Relaxed structures: P-3m1 Co2AlSi2(11-20) on F-43m BP(110)

1 cell of Co2AlSi2(11-20) on 2 of BP(110), with [0001] along [001]; the film is strained by −1.2% and −4.8% in the plane and +1.9% along its normal. The learned potential PET-MAD placed the film on the substrate, for up to three pairs of terminations. DFT then relaxed up to 6 Å on each side of the interface, with the rest of the substrate held and the rest of the film rigid, and the same atoms of each slab alone.

The interface (6 Al, 28 B, 12 Co, 28 P and 12 Si atoms), relaxed in r2SCAN+rVV10:
86
Lattice="0 4.527 0 -6.4021 0 0 0 0 46.08" pbc="T T F"
P -3.201 1.087 6.624
P 0 1.087 6.624
B -4.801 2.029 7.095
B -1.599 2.029 7.095
B -3.201 0.004 8.342
B 0 0.004 8.342
P -4.801 3.427 8.365
P -1.6 3.427 8.365
P -6.401 1.128 9.963
P -3.2 1.128 9.963
B -4.801 2.262 9.976
B -1.599 2.262 9.976
B -3.201 0 11.569
B 0 0 11.569
P -4.802 3.395 11.569
P -1.601 3.395 11.569
P -3.201 1.132 13.169
P 0 1.132 13.169
B -4.802 2.264 13.169
B -1.601 2.264 13.169
B -3.201 0 14.77
B 0 0 14.77
P -4.802 3.395 14.77
P -1.601 3.395 14.77
P -3.201 1.132 16.37
P 0 1.132 16.37
B -4.802 2.264 16.37
B -1.601 2.264 16.37
B -3.201 0 17.971
B 0 0 17.971
P -4.802 3.395 17.971
P -1.601 3.395 17.971
P -3.201 1.132 19.572
P 0 1.132 19.572
B -4.802 2.264 19.572
B -1.601 2.264 19.572
B -3.201 0 21.172
B 0 0 21.172
P -4.802 3.395 21.172
P -1.601 3.395 21.172
P -6.398 1.128 22.778
P -3.198 1.131 22.773
B -4.798 2.26 22.767
B -1.597 2.26 22.773
P -4.792 3.386 24.37
P -1.596 3.396 24.375
B -6.394 4.518 24.382
B -3.194 4.522 24.369
B -4.793 2.218 25.943
P -3.172 1.112 25.987
P -0.002 1.136 25.986
B -1.589 2.25 25.953
P -4.78 3.441 27.473
B -3.186 4.476 27.542
B -6.386 0.031 27.563
P -1.558 3.297 27.629
Co -5.092 0.431 29.33
Al -2.903 1.182 29.306
Co -0.835 1.999 29.426
Si -5.093 2.695 29.597
Si -0.705 4.184 29.727
Co -1.862 0.466 31.41
Al -6.11 1.219 31.432
Co -3.958 1.894 31.353
Si -4.006 4.125 31.417
Si -1.836 2.766 31.463
Co -5.043 0.456 33.374
Al -2.91 1.187 33.398
Co -0.769 1.925 33.398
Si -5.015 2.772 33.41
Si -0.804 4.135 33.411
Co -1.851 0.451 35.364
Al -6.108 1.191 35.368
Co -3.962 1.926 35.363
Si -1.803 2.769 35.388
Si -4.012 4.134 35.39
Co -5.068 0.453 37.325
Al -2.907 1.192 37.323
Co -0.746 1.927 37.325
Si -5.016 2.761 37.388
Si -0.8 4.146 37.388
Co -1.861 0.501 39.266
Co -3.951 1.882 39.268
Si -1.843 2.799 39.272
Si -3.971 4.113 39.27
Al -6.109 1.188 39.509

The strained slab of P-3m1 Co2AlSi2(11-20) alone (6 Al, 12 Co and 12 Si atoms), relaxed in r2SCAN+rVV10:
30
Lattice="0 4.527 0 -6.4021 0 0 0 0 24" pbc="T T F"
Al -2.885 1.161 6.885
Co -5.05 0.473 7.106
Co -0.721 1.848 7.106
Si -5.011 2.772 7.103
Si -0.758 4.076 7.104
Si -1.79 2.736 9.002
Si -3.98 4.113 9.002
Co -1.85 0.426 9.051
Al -6.086 1.161 9.056
Co -3.921 1.896 9.051
Co -5.031 0.428 11.01
Al -2.885 1.16 11.018
Co -0.739 1.893 11.01
Si -4.981 2.75 11.01
Si -0.789 4.098 11.01
Co -1.828 0.422 12.98
Al -6.086 1.163 12.983
Co -3.94 1.898 12.978
Si -1.781 2.741 13.004
Si -3.99 4.106 13.005
Co -5.046 0.425 14.94
Al -2.885 1.164 14.938
Co -0.724 1.899 14.94
Si -4.994 2.733 15.003
Si -0.777 4.118 15.003
Co -1.839 0.473 16.881
Co -3.929 1.853 16.883
Si -1.821 2.771 16.887
Si -3.948 4.084 16.886
Al -6.087 1.16 17.124
